Relaxed surfaces of Sc3InN (Pm-3m)

Miller indices refer to the conventional cell with roughly a = 4.5 Å. A slab's termination, or an adsorbate's site, needn't be the most stable one. Unless it was free, the lattice is the bulk crystal's, which may come from another functional.

A (100) slab (2 In, 2 N and 6 Sc atoms), relaxed in RPBE with the first 5 atoms held:
10
Lattice="4.5111 0 0 0 4.5111 0 0 0 21.6666" pbc="T T F"
Sc 2.256 2.256 6.238
In 0 0 6.298
Sc 2.256 0 8.456
Sc 0 2.256 8.456
N 2.256 2.256 8.456
Sc 2.256 2.256 10.73
In 0 0 10.762
Sc 2.256 0 13.046
Sc 0 2.256 13.046
N 2.256 2.256 12.954

A (100) slab with H added as an adsorbate (1 H, 4 In, 4 N and 12 Sc atoms), relaxed in RPBE with the first 10 atoms held:
21
Lattice="4.5111 4.5111 0 -4.5111 4.5111 0 0 0 21.6666" pbc="T T F"
Sc -2.256 2.256 6.238
Sc 2.256 2.256 6.238
In 0 0 6.298
In 0 4.511 6.298
N -2.256 2.256 8.456
Sc 0 2.256 8.456
N 2.256 2.256 8.456
Sc -2.256 4.511 8.456
Sc 2.256 4.511 8.456
Sc 0 6.767 8.456
Sc -2.256 6.764 10.73
Sc 2.256 6.764 10.73
In 0 9.019 10.729
In 0 4.507 10.772
Sc 0 2.256 13.015
Sc -2.247 4.507 13.011
Sc 2.247 4.507 13.011
Sc 0 6.749 13.008
N -2.254 6.761 13
N 2.254 6.761 13
H 0 0.032 13.837

A (100) slab with N added as an adsorbate (4 In, 5 N and 12 Sc atoms), relaxed in RPBE with the first 10 atoms held:
21
Lattice="4.5111 4.5111 0 -4.5111 4.5111 0 0 0 21.6666" pbc="T T F"
Sc -2.256 2.256 6.238
Sc 2.256 2.256 6.238
In 0 0 6.298
In 0 4.511 6.298
N -2.256 2.256 8.456
Sc 0 2.256 8.456
N 2.256 2.256 8.456
Sc -2.256 4.511 8.456
Sc 2.256 4.511 8.456
Sc 0 6.767 8.456
In 0 4.513 10.628
In 0 0.002 10.806
Sc -2.255 2.257 10.76
Sc 2.255 2.257 10.76
N -2.256 2.259 12.931
N 2.256 2.259 12.931
Sc 0 2.386 13.139
Sc -2.128 4.514 13.139
Sc 2.128 4.514 13.139
Sc 0 6.644 13.138
N 0 4.516 13.63
